Relaxed surfaces of MnHfN2 (Pna21)

Miller indices refer to the conventional cell with roughly a = 6.0 Å, b = 6.9 Å, c = 5.3 Å. A slab's termination, or an adsorbate's site, needn't be the most stable one. Unless it was free, the lattice is the bulk crystal's, which may come from another functional.

A (001) slab (8 Hf, 8 Mn and 16 N atoms, net moment 2.4 μB), relaxed in r2SCAN with the first 16 atoms held:
32
Lattice="5.9939 0 0 0 6.8309 0 0 0 23.6786" pbc="T T F"
N 0.493 0.89 10.21
N 3.49 2.526 10.21
N 0.473 4.232 10.184
N 3.47 6.015 10.184
Hf 2.458 0.861 10.81
Hf 5.455 2.554 10.81
Mn 2.495 4.258 10.807
Mn 5.492 5.989 10.807
N 2.524 0.816 12.868
N 5.521 2.599 12.868
N 2.504 4.305 12.894
N 5.501 5.941 12.894
Mn 0.502 0.842 13.491
Mn 3.499 2.573 13.491
Hf 0.539 4.276 13.494
Hf 3.536 5.97 13.494
N 5.515 5.927 7.744
N 2.556 4.189 7.831
N 2.582 1.041 8.001
N 5.231 2.548 8.041
Mn 0.486 0.865 8.112
Hf 0.479 4.21 8.136
Hf 3.533 6.009 8.135
Mn 3.46 2.576 8.296
N 0.493 4.278 15.581
N 3.494 5.965 15.58
N 0.564 0.888 15.686
N 3.553 2.531 15.662
Mn 2.504 4.223 16.012
Mn 5.505 6.03 16.016
Hf 2.56 0.845 16.166
Hf 5.545 2.569 16.167

A (100) slab (8 Hf, 8 Mn and 16 N atoms), relaxed in r2SCAN:
32
Lattice="5.3684 0 0 0 6.8309 0 0 0 25.0682" pbc="T T F"
Hf 2.715 4.33 7.474
N 4.66 4.296 7.609
N 4.74 0.929 7.668
Mn 2.846 0.869 7.942
Hf 5.365 2.597 8.538
N 2.107 2.704 8.472
N 2.081 5.899 8.537
Mn 5.346 6.067 8.474
N 4.8 2.519 10.536
Hf 2.715 5.888 10.523
Mn 2.725 2.539 10.55
N 4.76 5.955 10.577
Hf 0.023 0.826 11.529
N 2.09 0.765 11.469
Mn 0.018 4.218 11.562
N 2.11 4.243 11.571
Mn 2.702 0.803 13.506
N 4.794 0.828 13.497
Hf 2.707 4.241 13.539
N 4.774 4.181 13.599
Hf 0.031 2.473 14.545
N 2.075 2.54 14.491
N 2.116 5.934 14.532
Mn 0.04 5.955 14.518
N 4.765 2.483 16.531
Hf 2.681 6.012 16.53
Mn 2.662 2.651 16.594
N 4.791 6.119 16.596
Mn 0.162 4.285 17.127
N 2.056 4.344 17.4
N 1.976 0.88 17.459
Hf 0.031 0.914 17.595

A (110) slab (12 Hf, 12 Mn and 24 N atoms, net moment 0.6 μB), relaxed in r2SCAN with the first 16 atoms held:
48
Lattice="5.3684 0 0 0 9.0878 0 0 0 27.7995" pbc="T T F"
Mn 0.017 4.327 12.043
N 2.104 4.357 12.005
Mn 2.701 2.399 12.4
N 4.788 2.369 12.437
Mn 0.017 7.604 13.154
N 2.104 7.563 13.179
Hf 2.704 5.631 13.501
N 4.763 5.641 13.58
N 2.078 1.721 14.291
Hf 0.02 1.798 14.311
Hf 2.704 8.881 14.637
N 4.763 8.958 14.657
Hf 0.02 5.048 15.447
N 2.078 5.038 15.368
Mn 2.701 3.075 15.794
N 4.788 3.116 15.769
N 1.902 0.378 7.645
Mn 0.012 0.251 7.783
N 4.577 7.621 8.064
Mn 2.706 7.839 8.149
N 2.022 3.623 8.745
Mn 0.061 3.602 8.89
Hf 2.655 1.719 8.961
N 4.749 1.713 9.062
N 2.071 6.872 9.775
Hf 5.361 6.934 9.775
Hf 2.684 4.933 10.113
N 4.741 5 10.165
Hf 0.014 1.085 10.941
N 2.07 1.105 10.871
Mn 2.701 8.236 11.281
N 4.793 8.239 11.279
Mn 0.007 8.269 16.547
N 2.101 8.29 16.509
Mn 2.696 6.327 16.912
N 4.785 6.315 16.952
Mn 0.002 2.478 17.657
N 2.099 2.464 17.712
Hf 2.674 0.504 17.983
N 4.744 0.506 18.116
N 2.054 5.571 18.846
Hf 5.348 5.727 18.837
N 4.685 3.819 19.084
Hf 2.723 3.681 19.191
N 1.964 8.909 19.758
Hf 5.357 9.023 19.95
Mn 2.742 7.088 19.974
N 4.726 7.164 20.161

A (120) slab (16 Hf, 16 Mn and 32 N atoms), relaxed in r2SCAN:
64
Lattice="5.3684 0 0 0 13.7975 0 0 0 24.983" pbc="T T F"
Hf 0.056 8.794 7.539
Hf 0.065 12.142 7.538
N 2.006 8.69 7.645
N 1.868 1.77 7.749
N 2.032 5.221 7.68
N 1.975 12.155 7.712
Mn 0.074 5.281 7.843
Mn 0.043 1.753 7.898
N 4.753 7.084 8.43
N 4.78 0.019 8.535
Mn 2.654 0.069 8.483
Hf 2.655 3.478 8.495
Hf 2.67 6.966 8.492
Mn 2.684 10.464 8.511
N 4.826 10.459 8.507
N 4.768 3.495 8.567
Hf 0.059 0.079 10.53
N 2.092 3.54 10.488
Mn 0.038 6.995 10.493
N 2.119 7.005 10.475
Mn 0.061 10.428 10.51
N 2.105 0.034 10.585
Hf 0.042 3.544 10.563
N 2.14 10.403 10.566
Mn 2.719 1.811 11.507
N 4.819 1.804 11.466
Mn 2.726 5.288 11.473
N 4.819 5.264 11.506
Hf 2.738 8.684 11.479
N 4.8 8.712 11.539
Hf 2.735 12.115 11.508
N 4.798 12.186 11.492
N 2.116 8.738 13.445
Mn 0.035 1.841 13.477
N 2.135 1.848 13.517
Hf 0.051 5.334 13.475
N 2.114 5.263 13.491
Hf 0.054 8.765 13.505
Mn 0.042 12.161 13.51
N 2.135 12.185 13.477
Hf 2.727 0.108 14.42
N 4.789 3.618 14.398
N 4.825 7.046 14.417
N 4.776 0.112 14.495
Hf 2.743 3.573 14.453
Mn 2.745 7.021 14.473
N 4.804 10.445 14.508
Mn 2.723 10.454 14.49
N 2.084 0.157 16.416
N 2.095 3.632 16.449
Hf 5.339 0.174 16.488
Mn 5.338 3.582 16.5
Mn 0 6.985 16.472
N 2.142 6.99 16.476
Hf 5.355 10.483 16.491
N 2.068 10.366 16.554
Mn 2.727 1.899 17.086
Mn 2.758 12.168 17.141
N 4.552 1.881 17.234
N 4.659 5.294 17.271
N 4.69 8.759 17.337
N 4.716 12.228 17.303
Hf 2.749 5.307 17.445
Hf 2.74 8.655 17.444

A (120) slab (16 Hf, 16 Mn and 32 N atoms), relaxed in r2SCAN:
64
Lattice="5.3684 0 0 0 13.7975 0 0 0 24.983" pbc="T T F"
Hf 0.055 8.797 7.537
Hf 0.057 12.148 7.546
N 1.949 1.769 7.742
N 2.023 5.229 7.682
N 2.004 8.696 7.65
N 1.973 12.164 7.74
Mn 0.077 1.758 7.857
Mn 0.076 5.276 7.859
N 4.757 7.084 8.423
N 4.736 0.009 8.531
Mn 2.653 0.078 8.47
Hf 2.672 3.481 8.499
Hf 2.671 6.968 8.493
Mn 2.68 10.463 8.517
N 4.815 10.459 8.506
N 4.777 3.51 8.58
Hf 0.046 0.082 10.519
N 2.094 3.536 10.495
Mn 0.038 6.992 10.496
N 2.121 7.004 10.475
Mn 0.055 10.431 10.512
N 2.093 0.037 10.577
Hf 0.045 3.543 10.568
N 2.133 10.401 10.567
Mn 2.714 1.81 11.509
N 4.812 1.801 11.464
Mn 2.725 5.283 11.476
N 4.819 5.266 11.511
Hf 2.735 8.684 11.48
N 4.797 8.713 11.537
Hf 2.726 12.12 11.502
N 4.791 12.189 11.489
N 2.113 8.737 13.446
Mn 0.03 1.842 13.474
N 2.128 1.851 13.52
Hf 0.042 5.329 13.481
N 2.107 5.26 13.495
Hf 0.051 8.765 13.503
Mn 0.04 12.166 13.507
N 2.134 12.184 13.472
Hf 2.729 0.109 14.415
N 4.777 3.615 14.406
N 4.818 7.048 14.416
N 4.778 0.116 14.488
Hf 2.731 3.57 14.465
Mn 2.739 7.018 14.471
N 4.805 10.445 14.508
Mn 2.723 10.458 14.487
N 2.093 0.142 16.403
Hf 5.356 0.171 16.484
N 2.052 3.643 16.452
Mn 5.337 3.574 16.513
N 2.131 6.991 16.477
Mn 5.364 6.987 16.466
Hf 5.355 10.481 16.49
N 2.072 10.366 16.56
Mn 2.761 1.894 17.127
Mn 2.76 12.173 17.125
N 4.633 1.883 17.241
N 4.657 5.285 17.243
N 4.689 8.753 17.332
N 4.707 12.22 17.301
Hf 2.741 5.302 17.437
Hf 2.74 8.652 17.446

A (320) slab (24 Hf, 24 Mn and 48 N atoms, net moment 0.4 μB), relaxed in r2SCAN with the first 48 atoms held:
96
Lattice="5.3684 0 0 0 23.7415 0 0 0 25.4222" pbc="T T F"
N 2.078 8.536 10.945
Hf 2.704 18.395 10.949
Mn 2.701 0.611 10.979
N 4.788 0.575 11.01
Mn 0.017 2.572 10.994
N 2.104 2.609 10.963
Mn 2.701 6.527 10.991
N 4.788 6.572 10.974
Hf 0.02 8.53 11.024
Hf 2.704 12.447 10.956
N 4.763 12.519 10.99
N 2.078 14.406 10.983
Hf 0.02 14.478 11.017
N 4.763 18.39 11.028
Mn 0.017 20.398 10.982
N 2.104 20.353 10.999
Hf 2.704 3.576 12.674
N 2.104 5.534 12.724
Mn 0.017 5.579 12.707
Mn 2.701 9.534 12.703
N 4.788 9.497 12.734
Mn 0.017 11.495 12.719
N 2.104 11.532 12.688
Mn 2.701 15.45 12.715
N 4.788 15.495 12.698
Hf 0.02 17.453 12.749
N 2.078 17.458 12.669
Hf 2.704 21.37 12.681
N 4.763 21.442 12.715
N 2.078 23.329 12.707
Hf 0.02 23.4 12.741
N 4.763 3.571 12.753
Mn 2.701 0.631 14.44
N 4.788 0.676 14.423
N 2.078 2.639 14.394
Hf 2.704 6.551 14.406
N 4.763 6.623 14.439
N 2.078 8.51 14.432
Hf 2.704 12.499 14.398
Mn 0.017 14.502 14.432
N 2.104 14.457 14.449
Mn 2.701 18.457 14.428
Mn 0.017 20.417 14.443
N 2.104 20.454 14.412
Hf 0.02 2.634 14.473
Hf 0.02 8.582 14.466
N 4.763 12.493 14.477
N 4.788 18.42 14.459
Hf 2.651 0.588 7.486
N 4.62 0.634 7.665
N 2.024 2.449 7.678
Mn 0.038 2.435 7.873
N 2.042 23.346 9.146
Hf 2.652 3.585 9.243
Hf 2.692 9.43 9.232
N 4.732 3.739 9.269
N 1.979 5.512 9.331
Hf 0.018 5.654 9.282
Hf 5.305 23.293 9.283
N 4.68 9.481 9.37
N 2.077 11.29 9.386
N 2.019 17.375 9.36
Mn 0.08 11.331 9.535
N 4.585 15.45 9.461
Mn 0.077 17.208 9.464
N 4.592 21.445 9.459
Mn 2.724 21.513 9.544
Mn 2.739 15.672 9.583
Mn 0.167 5.463 15.901
Mn 2.762 9.645 15.947
N 2.073 5.558 16.011
N 4.73 9.601 16.067
N 2.082 11.544 16.145
Hf 2.677 21.456 16.106
N 4.747 3.585 16.205
Mn 2.639 3.702 16.184
Hf 5.345 11.518 16.225
Hf 2.699 15.487 16.159
N 4.766 15.597 16.168
Hf 0.013 17.547 16.217
N 2.065 17.469 16.168
N 4.747 21.444 16.239
N 2.077 23.43 16.196
Mn 5.353 23.451 16.156
Mn 2.713 12.764 17.626
Mn 0.072 14.309 17.635
Mn 2.758 18.65 17.622
N 4.547 12.575 17.747
Hf 2.663 0.673 17.843
N 4.662 0.857 17.774
N 1.941 2.522 17.809
N 2.026 14.488 17.755
N 4.75 18.698 17.795
N 1.982 20.497 17.755
Hf 5.331 2.713 17.894
Hf 5.366 20.553 17.943

A (320) slab (24 Hf, 24 Mn and 48 N atoms, net moment 1 μB), relaxed in r2SCAN with the first 48 atoms held:
96
Lattice="5.3684 0 0 0 23.7415 0 0 0 25.4222" pbc="T T F"
N 2.078 8.536 10.945
Hf 2.704 18.395 10.949
Mn 2.701 0.611 10.979
N 4.788 0.575 11.01
Mn 0.017 2.572 10.994
N 2.104 2.609 10.963
Mn 2.701 6.527 10.991
N 4.788 6.572 10.974
Hf 0.02 8.53 11.024
Hf 2.704 12.447 10.956
N 4.763 12.519 10.99
N 2.078 14.406 10.983
Hf 0.02 14.478 11.017
N 4.763 18.39 11.028
Mn 0.017 20.398 10.982
N 2.104 20.353 10.999
Hf 2.704 3.576 12.674
N 2.104 5.534 12.724
Mn 0.017 5.579 12.707
Mn 2.701 9.534 12.703
N 4.788 9.497 12.734
Mn 0.017 11.495 12.719
N 2.104 11.532 12.688
Mn 2.701 15.45 12.715
N 4.788 15.495 12.698
Hf 0.02 17.453 12.749
N 2.078 17.458 12.669
Hf 2.704 21.37 12.681
N 4.763 21.442 12.715
N 2.078 23.329 12.707
Hf 0.02 23.4 12.741
N 4.763 3.571 12.753
Mn 2.701 0.631 14.44
N 4.788 0.676 14.423
N 2.078 2.639 14.394
Hf 2.704 6.551 14.406
N 4.763 6.623 14.439
N 2.078 8.51 14.432
Hf 2.704 12.499 14.398
Mn 0.017 14.502 14.432
N 2.104 14.457 14.449
Mn 2.701 18.457 14.428
Mn 0.017 20.417 14.443
N 2.104 20.454 14.412
Hf 0.02 2.634 14.473
Hf 0.02 8.582 14.466
N 4.763 12.493 14.477
N 4.788 18.42 14.459
Hf 2.656 0.582 7.481
N 4.625 0.617 7.647
N 2.031 2.438 7.671
Mn 0.041 2.422 7.872
N 2.047 23.355 9.144
Hf 2.661 3.576 9.24
Hf 2.694 9.429 9.23
N 4.737 3.722 9.265
N 1.993 5.498 9.341
Hf 0.029 5.641 9.286
Hf 5.311 23.289 9.283
N 4.674 9.495 9.386
N 2.08 11.292 9.381
N 4.632 15.462 9.44
N 1.955 17.374 9.384
N 4.619 21.438 9.45
Mn 0.083 11.339 9.536
Mn 0.054 17.21 9.499
Mn 2.736 21.512 9.533
Mn 2.748 15.662 9.561
Mn 0.126 5.455 15.883
Mn 2.765 9.648 15.942
N 2.013 5.548 15.985
N 4.73 9.599 16.068
N 2.078 11.535 16.131
Hf 2.685 21.456 16.105
N 4.759 3.599 16.206
Mn 2.651 3.7 16.187
Hf 5.353 11.515 16.227
Hf 2.68 15.483 16.156
N 4.76 15.594 16.19
N 2.057 17.463 16.162
Hf 0.007 17.554 16.224
N 4.755 21.443 16.239
N 2.093 23.427 16.197
Mn 0.001 23.453 16.153
Mn 0.032 14.289 17.577
Mn 2.755 18.648 17.615
Mn 2.716 12.745 17.652
N 1.916 14.486 17.712
N 1.984 20.495 17.747
N 4.676 0.842 17.77
N 1.966 2.512 17.798
N 4.606 12.585 17.772
N 4.748 18.7 17.803
Hf 2.679 0.661 17.855
Hf 5.355 2.697 17.897
Hf 0.005 20.558 17.944

A (210) slab (16 Hf, 16 Mn and 32 N atoms, net moment 1 μB), relaxed in r2SCAN with the first 24 atoms held:
64
Lattice="5.3684 0 0 0 14.9188 0 0 0 25.592" pbc="T T F"
Hf 2.704 14.771 10.925
N 4.763 14.757 11.003
Mn 0.017 1.838 11.189
N 2.104 1.792 11.201
Mn 2.701 5.767 11.643
N 4.788 5.727 11.67
Mn 0.017 7.713 11.885
N 2.104 7.753 11.858
Mn 2.701 11.641 12.338
N 4.788 11.688 12.327
N 2.078 13.642 12.525
Hf 0.02 13.627 12.603
Hf 2.704 2.607 12.989
N 4.763 2.675 13.031
N 2.078 4.55 13.242
Hf 0.02 4.617 13.283
Hf 2.704 8.516 13.669
N 4.763 8.501 13.747
Mn 0.017 10.502 13.934
N 2.104 10.455 13.945
Mn 2.701 14.431 14.387
N 4.788 14.39 14.414
Mn 0.017 1.457 14.629
N 2.104 1.498 14.603
Hf 2.648 0.179 7.516
N 4.628 0.355 7.621
Hf 5.348 2.196 7.802
N 1.98 2.008 7.85
Hf 2.687 6.049 8.158
N 4.671 6.081 8.348
N 2.074 7.88 8.521
Mn 0.08 7.895 8.707
N 4.755 12.053 9.022
Mn 5.325 13.922 9.104
N 2.063 14.029 9.089
Mn 2.848 12.135 9.186
Mn 2.67 2.953 9.596
N 4.762 2.981 9.55
N 2.064 4.96 9.738
Hf 5.364 4.93 9.874
Hf 2.702 8.836 10.223
N 4.753 8.914 10.276
N 2.09 10.782 10.485
Hf 0.017 10.889 10.5
N 4.726 5.405 15.056
Mn 2.662 5.354 15.184
N 2.082 7.374 15.286
Hf 5.358 7.343 15.362
Hf 2.696 11.264 15.767
N 4.762 11.366 15.784
N 2.059 13.227 15.983
Hf 0.009 13.296 16.047
Mn 0.074 4.123 16.4
Hf 2.636 2.304 16.45
N 4.743 2.225 16.574
N 1.964 4.153 16.589
Mn 2.713 8.394 16.892
N 4.555 8.172 16.997
Mn 0.069 9.922 17.096
N 2.022 10.086 17.241
Mn 2.739 14.24 17.561
N 4.741 14.225 17.756
N 1.948 1.103 17.994
Hf 5.348 1.124 18.141

A (210) slab (16 Hf, 16 Mn and 32 N atoms, net moment 0.2 μB), relaxed in r2SCAN with the first 24 atoms held:
64
Lattice="5.3684 0 0 0 14.9188 0 0 0 25.592" pbc="T T F"
Hf 2.704 14.771 10.925
N 4.763 14.757 11.003
Mn 0.017 1.838 11.189
N 2.104 1.792 11.201
Mn 2.701 5.767 11.643
N 4.788 5.727 11.67
Mn 0.017 7.713 11.885
N 2.104 7.753 11.858
Mn 2.701 11.641 12.338
N 4.788 11.688 12.327
N 2.078 13.642 12.525
Hf 0.02 13.627 12.603
Hf 2.704 2.607 12.989
N 4.763 2.675 13.031
N 2.078 4.55 13.242
Hf 0.02 4.617 13.283
Hf 2.704 8.516 13.669
N 4.763 8.501 13.747
Mn 0.017 10.502 13.934
N 2.104 10.455 13.945
Mn 2.701 14.431 14.387
N 4.788 14.39 14.414
Mn 0.017 1.457 14.629
N 2.104 1.498 14.603
Hf 2.665 0.201 7.519
N 4.646 0.384 7.647
N 1.978 2.031 7.848
Hf 5.355 2.226 7.783
Hf 2.696 6.045 8.157
N 4.676 6.079 8.354
N 2.073 7.88 8.514
Mn 0.08 7.899 8.693
N 4.681 12.066 9.055
Mn 5.332 13.926 9.096
N 2.067 14.02 9.09
Mn 2.79 12.14 9.194
Mn 2.68 2.956 9.591
N 4.779 2.982 9.551
N 2.071 4.963 9.744
Hf 0.004 4.93 9.874
Hf 2.695 8.831 10.215
N 4.745 8.914 10.275
N 2.077 10.781 10.476
Hf 5.367 10.888 10.499
N 4.73 5.406 15.064
Mn 2.665 5.354 15.172
N 2.08 7.362 15.267
Hf 0.002 7.347 15.365
Hf 2.677 11.264 15.764
N 4.755 11.366 15.8
N 2.051 13.231 15.983
Hf 0.002 13.303 16.052
Hf 2.615 2.311 16.445
Mn 0.025 4.11 16.391
N 4.723 2.232 16.581
N 1.904 4.155 16.555
Mn 2.726 8.369 16.921
N 4.627 8.183 17.028
Mn 0.038 9.92 17.048
N 1.932 10.091 17.201
Mn 2.73 14.246 17.563
N 4.731 14.232 17.758
N 1.935 1.108 17.989
Hf 5.335 1.13 18.148

A (110) slab (24 Hf, 24 Mn and 48 N atoms), relaxed in r2SCAN:
96
Lattice="5.3684 0 0 0 18.1756 0 0 0 28.948" pbc="T T F"
N 2.018 0.425 7.639
Mn 0.085 0.258 7.778
N 4.577 16.712 8.097
Mn 2.729 16.969 8.182
N 2.036 3.686 8.777
N 2.079 12.508 8.778
Mn 0.085 12.581 8.943
Hf 2.691 1.77 8.977
Mn 0.077 3.632 8.958
Hf 2.697 10.656 9.017
N 4.775 1.75 9.097
N 4.684 10.739 9.182
Hf 0.029 7.032 9.741
N 2.094 15.889 9.741
N 1.99 6.946 9.84
Hf 0.005 15.993 9.774
Hf 2.665 5.027 10.125
N 4.754 5.157 10.114
Hf 2.708 13.953 10.084
N 4.759 14.036 10.138
N 2.094 1.101 10.871
N 2.081 10.157 10.872
Hf 0.037 1.077 10.95
Hf 0.012 10.143 10.994
Mn 2.7 8.198 11.315
N 4.799 8.186 11.272
Mn 2.721 17.314 11.251
N 4.815 17.307 11.27
Mn 0.028 4.343 12.027
N 2.114 4.385 12.009
Mn 0.035 13.402 12.042
N 2.119 13.448 11.985
Mn 2.719 2.417 12.388
N 4.819 2.381 12.437
Mn 2.709 11.502 12.405
N 4.795 11.449 12.46
Mn 0.038 7.566 13.174
N 2.118 7.555 13.193
Mn 0.046 16.693 13.151
N 2.137 16.663 13.158
Hf 2.724 5.623 13.519
Hf 2.726 14.732 13.474
N 4.785 5.618 13.599
N 4.783 14.724 13.558
N 2.103 1.722 14.294
Hf 0.045 1.798 14.315
N 2.1 10.816 14.297
Hf 0.043 10.881 14.325
Hf 2.727 8.885 14.625
Hf 2.729 17.969 14.634
N 4.785 8.95 14.653
N 4.788 18.045 14.656
N 2.098 5.042 15.392
Hf 0.04 14.144 15.431
N 2.101 14.148 15.351
Hf 0.041 5.034 15.475
Mn 2.73 3.074 15.798
N 4.821 3.104 15.791
Mn 2.722 12.2 15.775
N 4.803 12.211 15.756
Mn 0.025 8.265 16.544
N 2.111 8.318 16.49
N 2.135 17.386 16.513
Mn 0.035 17.35 16.562
Mn 2.718 6.365 16.907
Mn 2.712 15.423 16.922
N 4.799 15.381 16.94
N 4.803 6.318 16.964
Mn 0.015 11.569 17.635
Mn 0.037 2.453 17.699
N 2.131 2.459 17.68
N 2.114 11.58 17.677
Hf 2.722 0.514 17.999
Hf 2.695 9.623 17.955
N 4.778 0.49 18.079
N 4.764 9.61 18.078
N 2.075 5.73 18.811
N 2.07 14.609 18.835
Hf 5.35 14.739 18.825
Hf 0.023 5.813 18.865
N 4.674 12.82 19.109
Hf 2.689 3.773 19.175
N 4.778 3.877 19.209
Hf 2.714 12.734 19.209
N 1.999 9.027 19.767
Hf 0.013 9.11 19.932
N 2.091 18.017 19.852
Mn 2.769 7.186 20.006
Mn 2.762 16.134 19.991
Hf 0.007 17.996 19.972
N 4.763 7.258 20.172
N 4.72 16.08 20.172
Mn 0.045 2.797 20.767
N 1.893 3.054 20.852
Mn 2.77 1.332 21.171
N 4.703 1.165 21.31

A (110) slab (24 Hf, 24 Mn and 48 N atoms), relaxed in r2SCAN:
96
Lattice="5.3684 0 0 0 18.1756 0 0 0 28.948" pbc="T T F"
N 1.939 0.418 7.666
Mn 0.049 0.266 7.808
N 4.629 16.716 8.063
Mn 2.739 16.944 8.159
N 2.029 3.677 8.779
N 2.085 12.509 8.77
Mn 0.092 12.592 8.947
Hf 2.673 1.761 8.978
Mn 0.071 3.635 8.953
Hf 2.707 10.655 9.011
N 4.769 1.746 9.081
N 4.688 10.754 9.192
Hf 0.033 7.029 9.739
N 2.099 15.884 9.754
Hf 0.017 15.995 9.764
N 1.994 6.937 9.853
Hf 2.666 5.021 10.126
N 4.752 5.151 10.114
Hf 2.712 13.95 10.086
N 4.762 14.044 10.138
Hf 0.034 1.079 10.947
N 2.091 1.103 10.873
N 2.089 10.155 10.867
Hf 0.02 10.146 10.994
Mn 2.707 8.197 11.317
N 4.803 8.19 11.267
Mn 2.721 17.309 11.252
N 4.819 17.311 11.26
Mn 0.027 4.342 12.028
N 2.113 4.383 12.011
Mn 0.037 13.403 12.041
N 2.122 13.444 11.988
Mn 2.717 2.417 12.392
N 4.817 2.378 12.435
Mn 2.715 11.499 12.403
N 4.801 11.449 12.461
Mn 0.044 16.694 13.145
Mn 0.038 7.567 13.171
N 2.119 7.555 13.194
N 2.136 16.663 13.159
Hf 2.723 5.623 13.519
Hf 2.725 14.731 13.475
N 4.785 5.618 13.598
N 4.783 14.726 13.557
N 2.101 1.722 14.296
Hf 0.042 1.798 14.315
N 2.103 10.817 14.297
Hf 0.045 10.881 14.325
Hf 2.73 8.885 14.624
Hf 2.726 17.969 14.635
N 4.787 8.949 14.653
N 4.785 18.044 14.653
N 2.098 5.041 15.392
Hf 0.039 14.144 15.43
N 2.101 14.149 15.352
Hf 0.041 5.036 15.475
Mn 2.728 3.073 15.804
N 4.82 3.104 15.791
Mn 2.722 12.199 15.778
N 4.803 12.212 15.755
Mn 0.03 8.268 16.546
N 2.116 8.317 16.489
N 2.133 17.388 16.515
Mn 0.033 17.349 16.558
Mn 2.721 6.364 16.909
Mn 2.711 15.424 16.922
N 4.797 15.384 16.938
N 4.806 6.323 16.961
Mn 0.023 11.57 17.632
Mn 0.037 2.457 17.698
N 2.135 2.456 17.689
N 2.119 11.576 17.682
Hf 2.719 0.512 18.003
Hf 2.704 9.62 17.955
N 4.775 0.488 18.076
N 4.773 9.612 18.083
N 2.078 5.722 18.811
N 2.068 14.616 18.835
Hf 5.351 14.746 18.823
Hf 0.027 5.817 18.864
N 4.678 12.829 19.097
Hf 2.701 3.772 19.186
N 4.783 3.882 19.196
Hf 2.717 12.737 19.211
N 2.004 9.013 19.758
Hf 0.022 9.111 19.938
N 2.085 18.021 19.868
Mn 2.776 7.175 20.002
Mn 2.755 16.132 19.996
Hf 5.358 18.005 19.971
N 4.769 7.258 20.179
N 4.714 16.089 20.171
Mn 0.055 2.822 20.79
N 1.946 3.05 20.887
Mn 2.734 1.325 21.141
N 4.624 1.173 21.283

A (210) slab (32 Hf, 32 Mn and 64 N atoms, net moment 0.8 μB), relaxed in r2SCAN:
128
Lattice="5.3684 0 0 0 29.8377 0 0 0 26.2724" pbc="T T F"
Hf 2.674 0.196 7.57
N 4.655 0.367 7.663
N 2.01 2.023 7.909
Hf 0.009 2.206 7.854
Hf 2.681 21.056 8.079
Hf 2.717 6.016 8.163
N 4.651 21.073 8.259
N 4.698 6.057 8.357
N 2.108 7.849 8.518
N 2.078 22.872 8.51
Mn 0.117 7.87 8.698
Mn 0.083 22.851 8.676
N 4.789 27.01 9.049
N 4.629 12.008 9.112
N 2.079 13.936 9.214
Mn 2.884 27.099 9.23
Mn 5.352 28.877 9.162
N 2.09 28.987 9.156
Mn 2.781 12.208 9.255
Mn 0.132 13.751 9.316
N 4.787 2.973 9.612
N 2.06 19.886 9.622
Mn 2.697 2.952 9.664
N 4.555 17.981 9.737
N 2.092 4.954 9.762
Hf 5.318 19.835 9.754
Hf 0.023 4.922 9.892
Mn 2.716 18.055 9.884
Hf 2.752 8.806 10.21
Hf 2.735 23.784 10.214
N 4.801 8.874 10.29
N 4.785 23.856 10.274
Hf 0.055 10.842 10.524
N 2.142 10.757 10.458
N 2.128 25.726 10.505
Hf 0.057 25.823 10.505
Hf 2.76 14.795 10.887
N 4.825 14.77 11.009
Hf 2.73 29.737 10.992
Mn 0.016 16.774 11.098
N 4.777 29.712 11.072
N 2.103 16.745 11.168
Mn 0.035 1.837 11.262
N 2.118 1.824 11.297
Mn 2.719 20.691 11.577
N 4.813 20.652 11.579
N 4.803 5.714 11.681
Mn 2.716 5.763 11.656
N 2.144 22.669 11.834
Mn 0.079 7.688 11.912
N 2.161 7.753 11.864
Mn 0.055 22.621 11.854
Mn 2.777 11.661 12.325
N 4.876 11.658 12.342
N 4.841 26.599 12.344
Mn 2.756 26.57 12.357
N 2.147 13.663 12.522
Hf 0.084 13.618 12.598
Hf 0.048 28.537 12.636
N 2.114 28.579 12.561
Hf 2.74 17.518 12.978
N 4.788 17.576 13.024
Hf 2.728 2.617 13.089
N 4.793 2.678 13.106
N 2.103 4.562 13.249
Hf 0.044 19.521 13.188
N 2.109 19.461 13.167
Hf 0.055 4.621 13.295
Hf 2.769 8.518 13.679
Hf 2.733 23.438 13.652
N 4.799 23.397 13.725
N 4.832 8.472 13.75
N 2.191 10.476 13.929
Mn 0.073 25.405 13.93
N 2.158 25.378 13.94
Mn 0.092 10.477 13.951
Mn 2.761 14.447 14.363
N 4.843 14.382 14.411
Mn 2.74 29.358 14.432
N 4.829 29.31 14.45
Mn 0.033 16.372 14.62
N 2.119 16.421 14.585
Mn 0.034 1.45 14.704
N 2.128 1.489 14.698
Mn 2.72 20.298 15.017
N 4.802 20.314 14.976
N 4.786 5.393 15.103
Mn 2.702 5.364 15.18
N 2.093 22.264 15.214
N 2.142 7.365 15.266
Hf 0.046 22.236 15.295
Hf 0.077 7.342 15.387
Hf 2.736 11.291 15.75
N 4.823 11.378 15.815
Hf 2.744 26.157 15.779
N 4.816 26.255 15.777
N 2.11 13.253 15.975
N 2.103 28.126 16.01
Hf 0.062 13.331 16.07
Hf 0.053 28.195 16.072
Mn 0.035 4.087 16.394
Hf 2.708 17.206 16.381
Hf 2.636 2.306 16.525
N 1.877 4.16 16.542
N 4.778 17.176 16.512
Mn 0.022 19.178 16.606
N 4.746 2.252 16.655
N 2.106 19.153 16.656
Mn 2.817 8.382 16.961
Mn 0.094 9.93 17.021
N 4.764 8.2 17.06
N 4.781 22.998 17.127
Mn 2.67 23.105 17.134
Mn 0.205 24.88 17.054
N 1.943 10.122 17.161
N 2.11 24.977 17.237
Mn 2.799 14.249 17.57
Mn 2.769 29.128 17.61
N 4.787 14.282 17.766
N 4.764 29.109 17.775
N 2.005 16.053 17.891
N 1.968 1.071 18.022
Hf 0.035 16.12 18.116
Hf 5.367 1.088 18.202
N 4.71 20.129 18.343
Hf 2.707 19.932 18.411
N 1.976 21.778 18.635
Hf 5.365 21.944 18.714
